Relaxed surfaces of Cu5LiZn4Mg3Al4Se16 (P1)

Miller indices refer to the conventional cell with roughly a = 8.1 Å, b = 8.1 Å, c = 11.3 Å, alpha = 90.0°, beta = 90.0°, gamma = 90.3°. A slab's termination, or an adsorbate's site, needn't be the most stable one. Unless it was free, the lattice is the bulk crystal's, which may come from another functional.

A (100) slab (8 Al, 10 Cu, 2 Li, 6 Mg, 32 Se and 8 Zn atoms), relaxed in r2SCAN with the first 33 atoms held:
66
Lattice="8.0829 0 0 -0.006 11.3231 0 0 0 28.6033" pbc="T T F"
Se 7.99 1.336 11.198
Zn 5.965 2.65 11.226
Se 3.931 6.836 11.207
Mg 1.88 8.395 11.246
Se 3.926 1.305 11.335
Cu 1.834 2.81 11.327
Se 7.956 6.826 11.291
Mg 5.963 8.4 11.26
Se 1.85 4.135 13.307
Se 5.989 4.108 13.291
Zn 3.889 5.453 13.306
Al 7.983 5.52 13.301
Se 5.865 9.849 13.343
Se 1.941 9.885 13.291
Al 3.9 11.231 13.312
Li 7.94 11.304 13.289
Se 3.913 1.326 15.26
Cu 1.849 2.8 15.277
Se 7.895 6.872 15.297
Mg 1.876 8.393 15.334
Zn 5.967 8.397 15.301
Se 7.996 1.354 15.354
Zn 5.963 2.651 15.353
Se 3.98 6.882 15.378
Al 7.948 0.022 17.313
Se 5.898 4.114 17.341
Se 1.866 4.194 17.338
Al 3.885 5.405 17.332
Cu 7.887 5.504 17.323
Se 6.002 9.862 17.275
Se 1.861 9.956 17.34
Cu 4.01 11.209 17.333
Cu 2.697 1.909 17.361
Se 7.861 6.797 6.888
Se 3.768 1.208 6.973
Se 7.993 1.124 7.131
Se 3.999 6.85 7.276
Zn 5.899 2.061 7.566
Mg 1.784 8.027 7.624
Cu 1.779 2.355 7.795
Zn 6.083 8.005 7.779
Cu 3.9 2.811 8.775
Cu 8.041 5.82 9.022
Cu 3.91 0.211 9.154
Se 5.928 4.13 9.245
Al 3.869 5.443 9.178
Se 5.932 9.928 9.222
Se 1.901 9.962 9.248
Al 7.964 11.299 9.21
Se 1.832 4.206 9.322
Se 7.993 1.354 19.304
Zn 5.941 2.616 19.307
Se 3.962 6.878 19.264
Se 8.018 6.895 19.327
Se 3.838 1.389 19.445
Mg 6.01 8.466 19.441
Cu 1.687 3.026 19.494
Mg 1.909 8.487 19.452
Al 0.095 4.879 20.495
Zn 4.026 5.044 20.824
Al 3.918 10.838 20.876
Li 7.995 11.142 21.241
Se 6.138 4.002 21.383
Se 2.001 9.81 21.6
Se 5.874 9.848 21.555
Se 1.994 4.092 21.654

A (100) slab (8 Al, 10 Cu, 2 Li, 6 Mg, 32 Se and 8 Zn atoms), relaxed in r2SCAN with the first 33 atoms held:
66
Lattice="8.0829 0 0 -0.006 11.3231 0 0 0 28.583" pbc="T T F"
Se 3.913 1.326 11.222
Cu 1.849 2.8 11.238
Se 7.996 1.354 11.316
Zn 5.963 2.651 11.315
Se 3.98 6.882 11.34
Se 7.895 6.872 11.259
Mg 1.876 8.393 11.296
Zn 5.967 8.397 11.263
Se 6.002 9.862 13.237
Al 7.948 0.022 13.275
Cu 2.697 1.909 13.323
Se 5.898 4.114 13.303
Se 1.866 4.194 13.3
Al 3.885 5.405 13.293
Cu 7.887 5.504 13.285
Se 1.861 9.956 13.302
Cu 4.01 11.209 13.295
Se 7.981 1.33 15.26
Zn 5.956 2.644 15.289
Se 3.922 6.83 15.269
Mg 1.871 8.389 15.308
Mg 5.954 8.394 15.323
Se 3.917 1.299 15.398
Cu 1.826 2.804 15.389
Se 7.947 6.82 15.353
Se 1.841 4.129 17.369
Se 5.98 4.102 17.353
Zn 3.881 5.447 17.369
Al 7.974 5.514 17.363
Se 5.856 9.843 17.405
Se 1.932 9.879 17.354
Al 3.892 11.225 17.374
Li 7.932 11.298 17.351
Se 7.998 1.283 6.853
Se 3.959 6.678 6.998
Se 7.945 6.723 7.205
Se 3.864 1.253 7.29
Zn 6.046 2.189 7.627
Mg 1.975 8.009 7.584
Mg 5.883 8.069 7.648
Cu 1.761 2.298 7.785
Li 8.014 0.114 9.027
Zn 3.895 5.481 9.108
Al 7.984 5.476 9.238
Se 1.93 9.881 9.248
Al 3.895 11.257 9.215
Se 1.871 4.139 9.281
Se 5.976 4.1 9.291
Se 5.907 9.907 9.347
Se 3.922 1.461 19.232
Se 3.884 6.866 19.429
Se 7.864 6.895 19.351
Zn 5.889 8.373 19.383
Se 7.912 1.355 19.511
Zn 5.972 2.877 19.525
Mg 1.837 8.448 19.469
Cu 2 3.227 19.588
Cu 1.994 0.823 20.495
Cu 4.123 10.986 20.745
Al 3.735 4.934 20.86
Cu 7.882 5.061 20.876
Al 7.695 10.82 20.908
Se 5.805 9.618 21.538
Se 5.8 4.097 21.585
Se 1.715 10.001 21.572
Se 1.771 4.109 21.77

A (010) slab (8 Al, 10 Cu, 2 Li, 6 Mg, 32 Se and 8 Zn atoms), relaxed in r2SCAN with the first 33 atoms held:
66
Lattice="8.1004 0 0 0.0082 11.3231 0 0 0 28.568" pbc="T T F"
Se 8.061 1.472 11.196
Se 3.963 7.203 11.231
Se 3.892 1.455 11.338
Zn 1.92 2.922 11.3
Mg 5.979 2.922 11.292
Se 8.013 7.212 11.317
Zn 1.975 8.668 11.293
Zn 5.949 8.672 11.29
Se 1.915 4.448 13.228
Cu 3.942 5.814 13.22
Li 8.003 0.017 13.273
Se 6.009 4.497 13.283
Al 8.019 5.802 13.312
Se 1.975 9.966 13.325
Se 5.92 9.987 13.315
Al 3.935 11.297 13.279
Cu 6.045 8.514 15.243
Se 3.953 1.363 15.28
Mg 1.948 2.928 15.292
Mg 5.96 2.929 15.291
Se 3.955 7.126 15.282
Se 8.025 7.188 15.261
Cu 1.895 8.521 15.262
Se 8.005 1.437 15.355
Cu 3.979 9.411 16.111
Al 8.022 0.093 17.316
Se 5.92 4.489 17.342
Al 3.946 5.915 17.301
Zn 8.021 5.87 17.302
Se 1.877 9.996 17.325
Se 6.053 10.02 17.334
Cu 3.943 0.112 17.429
Se 1.991 4.44 17.395
Se 3.967 1.161 6.905
Se 8.02 7.085 7.04
Se 8.028 1.279 7.163
Se 3.969 7.158 7.166
Mg 5.885 2.495 7.62
Mg 2.065 2.474 7.703
Cu 1.822 8.164 7.801
Cu 6.122 8.174 7.812
Cu 3.974 9.37 8.054
Zn 8.021 5.979 9.089
Al 8.026 0.066 9.196
Cu 3.961 0.321 9.152
Se 5.926 4.472 9.238
Al 3.958 5.932 9.175
Se 1.996 4.448 9.325
Se 1.936 10.066 9.306
Se 6.009 10.091 9.317
Se 8.03 1.532 19.269
Se 3.961 7.229 19.302
Se 3.874 1.528 19.397
Zn 1.878 2.998 19.44
Se 8.01 7.235 19.382
Zn 1.963 8.7 19.393
Zn 5.948 8.713 19.392
Mg 5.96 3.017 19.481
Cu 4.001 5.41 20.828
Al 3.916 10.949 20.803
Al 8.043 5.398 20.89
Li 8.015 11.224 21.127
Se 1.947 4.368 21.475
Se 1.993 9.903 21.502
Se 5.885 9.964 21.472
Se 6.044 4.461 21.601

A (1-12) slab (12 Al, 15 Cu, 3 Li, 9 Mg, 48 Se and 12 Zn atoms), relaxed in r2SCAN with the first 33 atoms held:
99
Lattice="11.437 0 0 -0.0348 16.1041 0 0 0 24.6404" pbc="T T F"
Zn 8.413 9.847 11.232
Se 1.231 15.848 11.185
Mg 2.737 1.841 11.311
Mg 8.443 1.806 11.34
Se 1.293 3.944 11.294
Al 8.439 5.836 11.344
Se 7.052 7.819 11.345
Se 1.25 11.847 11.345
Se 6.966 11.848 11.319
Zn 2.689 13.802 11.266
Cu 8.356 13.837 11.308
Se 6.926 15.819 11.269
Se 7.042 3.913 11.354
Al 2.688 5.945 11.401
Se 1.334 7.888 11.35
Cu 4.72 8.674 11.355
Cu 2.646 9.92 11.375
Al 5.537 11.747 13.234
Se 9.862 13.755 13.24
Cu 11.364 3.859 13.272
Se 4.118 5.886 13.3
Se 9.822 5.86 13.318
Zn 11.335 7.778 13.284
Se 9.892 9.85 13.282
Al 11.306 11.842 13.297
Se 4.219 13.813 13.266
Zn 5.567 15.918 13.314
Mg 11.247 15.892 13.334
Se 4.142 1.766 13.425
Li 5.568 3.863 13.398
Se 4.116 9.875 13.382
Se 9.853 1.892 13.455
Cu 5.568 7.83 13.452
Se 6.937 3.756 7.021
Se 6.864 7.986 7.05
Se 1.235 11.922 7.031
Se 1.156 3.841 7.077
Se 1.131 8.124 7.167
Se 6.976 11.904 7.189
Se 1.105 15.943 7.188
Se 6.933 15.776 7.312
Cu 10.493 12.785 7.493
Zn 8.015 1.777 7.747
Mg 8.099 5.865 7.665
Mg 2.282 5.958 7.72
Cu 2.232 1.885 7.802
Zn 2.245 13.977 7.791
Al 7.927 9.88 7.854
Cu 8.188 13.805 7.926
Al 2.03 9.966 8.205
Se 4.177 1.715 9.196
Se 9.964 1.796 9.247
Zn 0.014 3.859 9.165
Mg 5.598 3.853 9.203
Cu 5.781 7.881 9.216
Se 9.808 9.918 9.247
Zn 5.624 11.9 9.233
Al 11.267 15.879 9.174
Li 11.24 7.852 9.315
Se 4.141 9.927 9.27
Cu 0.118 11.652 9.313
Se 4.155 13.905 9.271
Al 5.599 15.916 9.253
Se 9.872 5.798 9.419
Se 4.148 5.994 9.428
Se 9.957 13.899 9.461
Se 1.398 3.691 15.224
Se 1.293 11.716 15.231
Se 6.969 11.817 15.182
Zn 2.696 5.758 15.312
Se 1.254 7.801 15.337
Se 7.068 7.773 15.313
Zn 8.402 9.819 15.326
Se 6.988 15.982 15.298
Al 2.785 1.69 15.42
Se 7.159 3.87 15.365
Cu 10.535 4.937 15.414
Se 1.275 15.921 15.41
Al 8.469 1.844 15.516
Cu 2.789 9.737 15.481
Mg 2.785 13.881 15.527
Mg 8.517 13.93 15.496
Cu 8.357 5.884 15.975
Al 5.107 7.833 16.592
Cu 11.206 2.982 16.696
Zn 5.248 3.712 16.733
Al 10.79 7.662 16.756
Zn 10.896 11.794 16.801
Cu 5.11 15.862 16.785
Mg 5.184 11.793 17.019
Se 4.128 5.823 17.307
Li 10.988 15.763 17.327
Se 4.043 1.788 17.408
Se 9.767 9.696 17.354
Se 9.578 1.675 17.562
Se 10.069 5.678 17.631
Se 4.023 9.63 17.553
Se 9.76 13.615 17.63
Se 4.117 13.905 17.625

A (11-2) slab (12 Al, 15 Cu, 3 Li, 9 Mg, 48 Se and 12 Zn atoms), relaxed in r2SCAN with the first 33 atoms held:
99
Lattice="11.4496 0 0 -0.0231 16.0869 0 0 0 24.6348" pbc="T T F"
Cu 11.42 3.862 11.215
Se 4.236 14.001 11.185
Li 11.399 15.969 11.241
Se 9.996 1.911 11.317
Se 9.975 5.887 11.257
Se 4.231 9.776 11.342
Mg -0.014 11.913 11.313
Mg 5.664 11.901 11.307
Se 9.893 13.929 11.269
Se 4.226 1.873 11.353
Zn 5.745 3.79 11.358
Se 4.302 5.865 11.359
Al 11.406 7.751 11.398
Al 5.705 7.865 11.354
Se 10.036 9.765 11.385
Cu 5.76 15.959 11.362
Al 8.576 1.934 13.213
Al 2.813 1.874 13.318
Se 1.44 3.854 13.281
Se 7.196 3.869 13.287
Cu 10.544 4.708 13.306
Cu 8.467 5.939 13.262
Se 1.372 7.859 13.323
Se 7.078 7.874 13.313
Cu 2.791 9.827 13.316
Mg 2.822 13.912 13.301
Zn 8.579 13.943 13.325
Se 1.419 16.019 13.288
Se 7.208 15.984 13.282
Zn 2.824 5.863 13.407
Zn 8.52 9.826 13.391
Se 1.371 11.822 13.439
Se 7.119 11.918 13.45
Se 4.455 1.628 6.996
Se 4.014 9.713 7.037
Se 9.964 9.914 7.029
Se 3.983 13.846 7.027
Se 9.896 5.669 7.113
Se 9.984 1.844 7.332
Se 4.084 5.603 7.251
Li 5.33 11.805 7.344
Se 9.879 13.872 7.302
Mg 11.082 7.831 7.646
Mg 5.309 7.776 7.718
Cu 5.558 15.265 7.827
Al 5.156 3.616 7.89
Cu 11.013 11.841 7.883
Zn 11.07 15.82 7.923
Al 10.961 3.851 8.055
Cu 2.713 1.89 8.622
Mg 8.635 9.898 9.128
Zn 2.981 9.968 9.138
Al 2.897 13.942 9.081
Cu 8.629 5.752 9.166
Se 7.113 11.932 9.227
Cu 4.879 0.993 9.264
Zn 8.545 1.778 9.33
Se 1.467 3.785 9.341
Se 7.078 3.814 9.284
Zn 2.784 5.846 9.323
Se 1.505 11.934 9.276
Al 8.558 13.828 9.254
Se 1.543 15.947 9.279
Se 7.156 7.745 9.446
Se 7.187 15.829 9.367
Se 1.423 7.893 9.473
Se 10.01 2.027 15.195
Se 4.371 9.901 15.183
Se 4.203 1.853 15.269
Li 5.67 3.846 15.346
Cu 0.194 3.907 15.42
Se 4.241 5.905 15.375
Se 9.994 5.944 15.381
Cu 5.96 7.652 15.357
Zn 0.039 7.905 15.41
Se 10.012 9.91 15.373
Al -0.008 11.927 15.402
Se 4.306 13.849 15.418
Se 9.967 13.828 15.369
Mg 11.401 15.969 15.409
Al 5.701 11.873 15.459
Mg 5.852 15.938 15.513
Al 7.879 5.985 16.44
Cu 2.591 9.821 16.727
Zn 2.421 1.849 16.848
Al 2.354 5.829 16.756
Zn 8.113 9.99 16.863
Zn 2.354 13.892 16.907
Cu 8.088 14.021 16.854
Mg 8.229 2.006 16.996
Cu 4.966 8.867 17.165
Se 1.411 7.863 17.435
Se 1.305 11.79 17.364
Se 6.978 11.965 17.444
Se 6.999 4.144 17.486
Se 1.331 3.887 17.551
Se 7.105 7.94 17.635
Se 1.332 15.937 17.58
Se 7.116 15.982 17.666
